Relaxed point defects in Ti8C2N3 (C2/m)

Each is one defect in a periodic cell, named by the atoms that it adds and removes. Nearby atoms may have rearranged, and its site needn't be the most stable one. Unless it was free, the lattice is the bulk crystal's, which may come from another functional.

Cu in place of one Ti atom (C12CuN18Ti47), relaxed in r2SCAN:
78
Lattice="3.5261 0 -9.7299 5.2398 9.0639 -0.0044 5.2398 -9.0639 -0.0044" pbc="T T T"
N 8.758 -3.002 -9.724
N 3.542 0 -9.715
N 8.758 3.002 -9.724
Cu 6.833 0 -8.695
Ti 9.626 -4.483 -8.468
Ti 7.093 -3.004 -8.468
Ti 12.307 0 -8.483
Ti 7.093 3.004 -8.468
Ti 9.626 4.483 -8.468
Ti 7.01 -6.039 -8.412
Ti 9.581 -1.572 -8.445
Ti 4.379 -1.444 -8.446
Ti 4.379 1.444 -8.446
Ti 9.581 1.572 -8.445
Ti 7.01 6.039 -8.412
C 5.285 -3.001 -7.36
C 10.478 0 -7.358
C 5.285 3.001 -7.36
N 7.89 -7.557 -7.296
N 7.897 -4.536 -7.304
N 7.933 -1.562 -7.274
C 5.264 0 -7.253
N 7.933 1.562 -7.274
N 7.897 4.536 -7.304
N 7.89 7.557 -7.296
C 10.511 -3.025 -7.249
C 10.511 3.025 -7.249
Ti 8.78 -6.042 -6.194
Ti 6.207 -1.544 -6.177
Ti 8.717 0 -6.241
Ti 6.207 1.544 -6.177
Ti 8.78 6.042 -6.194
Ti 6.175 -4.467 -6.136
Ti 8.726 -3.075 -6.088
Ti 11.397 -1.46 -6.142
Ti 3.437 0 -6.095
Ti 11.397 1.46 -6.142
Ti 8.726 3.075 -6.088
Ti 6.175 4.467 -6.136
N 7.007 -3.013 -4.868
N 12.229 0 -4.873
N 7.007 3.013 -4.868
Ti 7.839 -4.479 -3.591
Ti 5.308 -3.013 -3.624
Ti 7.849 -1.566 -3.601
Ti 2.595 -1.459 -3.595
Ti 10.544 0 -3.621
Ti 2.595 1.459 -3.595
Ti 7.849 1.566 -3.601
Ti 5.308 3.013 -3.624
Ti 7.839 4.479 -3.591
Ti 5.229 -6.039 -3.538
Ti 5.235 0 -3.538
Ti 5.229 6.039 -3.538
C 3.498 -3.016 -2.485
C 8.741 0 -2.49
C 3.498 3.016 -2.485
N 6.117 -7.554 -2.428
N 6.115 -4.525 -2.436
C 8.738 -3.023 -2.372
N 6.115 -1.507 -2.434
C 3.495 0 -2.396
N 6.115 1.507 -2.434
C 8.738 3.023 -2.372
N 6.115 4.525 -2.436
N 6.117 7.554 -2.428
Ti 6.995 -6.037 -1.326
Ti 4.395 -4.468 -1.266
Ti 6.924 -3.016 -1.252
Ti 4.383 -1.55 -1.269
Ti 9.635 -1.454 -1.269
Ti 7.008 0 -1.325
Ti 9.635 1.454 -1.269
Ti 4.383 1.55 -1.269
Ti 6.924 3.016 -1.252
Ti 4.395 4.468 -1.266
Ti 6.995 6.037 -1.326
Ti 1.703 0 -1.247

Cu in place of one C atom (C11CuN18Ti48), relaxed in r2SCAN:
78
Lattice="3.5261 0 -9.7299 5.2398 9.0639 -0.0044 5.2398 -9.0639 -0.0044" pbc="T T T"
Ti 4.284 -1.561 -8.576
Ti 4.284 1.561 -8.576
Ti 9.611 -4.478 -8.463
Ti 7.076 -3.042 -8.492
Ti 9.608 -1.574 -8.473
Ti 7.143 0 -8.545
Ti 12.294 0 -8.507
Ti 9.608 1.574 -8.473
Ti 7.076 3.042 -8.492
Ti 9.611 4.478 -8.463
Ti 7.002 -6.043 -8.417
Ti 7.002 6.043 -8.417
C 5.283 -3.029 -7.36
C 10.474 0 -7.358
C 5.283 3.029 -7.36
N 7.843 -7.553 -7.3
N 7.898 -4.556 -7.297
C 10.503 -3.023 -7.268
N 7.899 -1.547 -7.315
N 7.899 1.547 -7.315
C 10.503 3.023 -7.268
N 7.898 4.556 -7.297
N 7.843 7.553 -7.3
Cu 5.291 0 -7.075
Ti 8.795 -6.09 -6.205
Ti 8.702 0 -6.214
Ti 8.795 6.09 -6.205
Ti 6.176 -4.524 -6.135
Ti 8.732 -3.059 -6.116
Ti 6.271 -1.744 -6.063
Ti 11.353 -1.468 -6.145
Ti 3.246 0 -6.054
Ti 11.353 1.468 -6.145
Ti 6.271 1.744 -6.063
Ti 8.732 3.059 -6.116
Ti 6.176 4.524 -6.135
N 12.15 0 -4.853
N 7.049 -3.101 -4.844
N 7.049 3.101 -4.844
Ti 7.859 -4.499 -3.579
Ti 5.319 -3.043 -3.606
Ti 7.857 -1.583 -3.595
Ti 2.587 -1.462 -3.59
Ti 5.237 0 -3.622
Ti 10.524 0 -3.611
Ti 2.587 1.462 -3.59
Ti 7.857 1.583 -3.595
Ti 5.319 3.043 -3.606
Ti 7.859 4.499 -3.579
Ti 5.24 -6.044 -3.533
Ti 5.24 6.044 -3.533
C 3.512 -3.014 -2.485
N 6.121 -1.511 -2.453
C 8.718 0 -2.497
N 6.121 1.511 -2.453
C 3.512 3.014 -2.485
N 6.109 -7.556 -2.431
N 6.129 -4.545 -2.42
C 8.745 -3.029 -2.369
C 3.506 0 -2.403
C 8.745 3.029 -2.369
N 6.129 4.545 -2.42
N 6.109 7.556 -2.431
Ti 7.012 -6.057 -1.319
Ti 4.405 -4.48 -1.26
Ti 6.936 -3.025 -1.253
Ti 4.403 -1.566 -1.288
Ti 9.619 -1.453 -1.278
Ti 6.986 0 -1.344
Ti 9.619 1.453 -1.278
Ti 4.403 1.566 -1.288
Ti 6.936 3.025 -1.253
Ti 4.405 4.48 -1.26
Ti 7.012 6.057 -1.319
Ti 1.685 0 -1.248
N 5.252 -3.029 -0.01
N 10.476 0 -0.011
N 5.252 3.029 -0.01

Cu in place of one N atom (C12CuN17Ti48), relaxed in r2SCAN:
78
Lattice="3.5261 0 -9.7299 5.2398 9.0639 -0.0044 5.2398 -9.0639 -0.0044" pbc="T T T"
Ti 6.875 -5.814 -8.56
Ti 12.258 -0.174 -8.598
Ti 4.555 1.419 -8.576
Ti 9.608 -4.482 -8.464
Ti 7.072 -2.98 -8.493
Ti 9.591 -1.571 -8.46
Ti 4.363 -1.458 -8.458
Ti 9.619 1.565 -8.47
Ti 7.088 3.028 -8.476
Ti 9.599 4.486 -8.479
Ti 7.011 0.015 -8.414
Ti 6.995 6.019 -8.414
C 5.266 -3.017 -7.36
C 10.488 -0.012 -7.368
Cu 7.884 -7.422 -7.302
N 7.884 -4.476 -7.302
N 7.884 -1.499 -7.302
N 7.884 1.515 -7.302
C 5.275 3.032 -7.348
C 10.494 3.032 -7.256
N 7.884 4.53 -7.302
N 7.884 7.503 -7.302
C 10.503 -3.017 -7.244
C 5.281 -0.012 -7.235
Ti 8.757 0.015 -6.19
Ti 8.774 6.019 -6.189
Ti 6.16 -4.482 -6.139
Ti 8.697 -2.98 -6.11
Ti 6.178 -1.571 -6.143
Ti 11.406 -1.458 -6.146
Ti 6.15 1.565 -6.134
Ti 8.681 3.028 -6.127
Ti 6.17 4.486 -6.124
Ti 8.893 -5.814 -6.044
Ti 3.51 -0.174 -6.006
Ti 11.214 1.419 -6.028
N 6.999 -3.008 -4.864
N 7.02 3.017 -4.863
N 6.992 9.048 -4.863
Ti 7.835 -4.466 -3.599
Ti 5.307 -3.014 -3.626
Ti 7.845 -1.564 -3.595
Ti 2.593 -1.481 -3.592
Ti 10.546 -0.023 -3.606
Ti 2.605 1.445 -3.62
Ti 7.863 1.562 -3.602
Ti 5.329 3.011 -3.615
Ti 7.85 4.468 -3.596
Ti 5.236 6.018 -3.558
Ti 5.238 -6.045 -3.531
Ti 5.243 0.003 -3.538
C 3.502 -3.027 -2.491
C 8.744 -0.005 -2.492
C 3.498 3.017 -2.499
N 6.121 -7.564 -2.437
N 6.121 -4.529 -2.437
C 8.741 -3.027 -2.383
N 6.121 -1.511 -2.437
C 3.499 -0.005 -2.382
N 6.121 1.502 -2.437
C 8.745 3.017 -2.375
N 6.121 4.526 -2.437
N 6.121 7.524 -2.437
Ti 7.004 -6.045 -1.343
Ti 4.408 -4.466 -1.275
Ti 4.397 -1.564 -1.278
Ti 9.65 -1.481 -1.282
Ti 1.697 -0.023 -1.267
Ti 7 0.003 -1.335
Ti 9.638 1.445 -1.253
Ti 4.379 1.562 -1.272
Ti 6.914 3.011 -1.259
Ti 4.392 4.468 -1.278
Ti 7.007 6.018 -1.316
Ti 6.935 -3.014 -1.248
N 5.244 -3.008 -0.009
N 0.01 -0.016 -0.006
N 5.223 3.017 -0.011

One interstitial He atom (C10HeN15Ti40), relaxed in r2SCAN with the lattice free:
66
Lattice="-7.0067 -3.0273 4.8893 8.7276 -0.0015 4.884 -5.2438 9.0721 -0.0032" pbc="T T T"
N 0.002 -0.002 0.005
Ti -1.702 6.037 1.25
Ti -1.648 0 1.304
Ti 0.851 1.454 1.283
Ti -1.778 3.01 1.346
Ti -4.408 4.489 1.28
Ti -4.397 7.617 1.282
C -3.514 0.001 2.446
C 1.741 3.025 2.386
N -6.13 4.539 2.45
N -0.881 4.536 2.441
C -3.504 6.049 2.39
N -0.89 7.549 2.398
C 1.744 0 2.502
N -0.874 1.517 2.461
C -3.512 3.034 2.521
N -6.118 7.559 2.457
Ti 5.235 -0.001 3.436
Ti -2.607 -1.458 3.629
Ti -5.259 -0.001 3.573
Ti -0.05 0.004 3.648
Ti -2.606 1.46 3.632
Ti 2.645 1.565 3.61
Ti -5.325 3.035 3.644
Ti 0.008 3.033 3.558
Ti -7.856 4.473 3.61
Ti 2.633 4.481 3.611
Ti -2.605 4.597 3.612
Ti -5.239 6.048 3.556
Ti -0.072 6.057 3.625
Ti -2.6 7.508 3.611
N -1.762 0.006 4.89
N -7.022 3.012 4.886
N 3.471 3.032 4.888
N -1.766 6.038 4.887
He 5.289 -0.005 5.146
Ti -0.907 -1.444 6.146
Ti -3.458 0.001 6.143
Ti 1.779 3.028 6.145
Ti -6.155 4.46 6.14
Ti -3.452 6.035 6.142
Ti 1.719 -0.007 6.228
Ti -0.918 1.455 6.168
Ti -6.167 1.562 6.161
Ti 4.299 1.617 6.209
Ti -3.534 3.021 6.221
Ti -0.919 4.58 6.161
Ti -8.797 6.043 6.185
Ti 1.707 6.057 6.228
Ti -0.938 7.451 6.208
C -5.261 6.041 7.233
N -2.65 -1.505 7.292
N 2.591 -1.524 7.345
N -2.647 1.508 7.332
N 2.591 1.515 7.338
C -0.027 3.018 7.278
N -2.651 4.523 7.333
C -0.028 -0.007 7.388
C -5.27 3.019 7.383
C -0.028 6.036 7.402
Ti -1.765 3.018 8.444
Ti 0.861 -1.582 8.502
Ti -1.834 -0.01 8.521
Ti 0.866 1.559 8.498
Ti -4.386 4.587 8.499
Ti -1.843 6.028 8.529
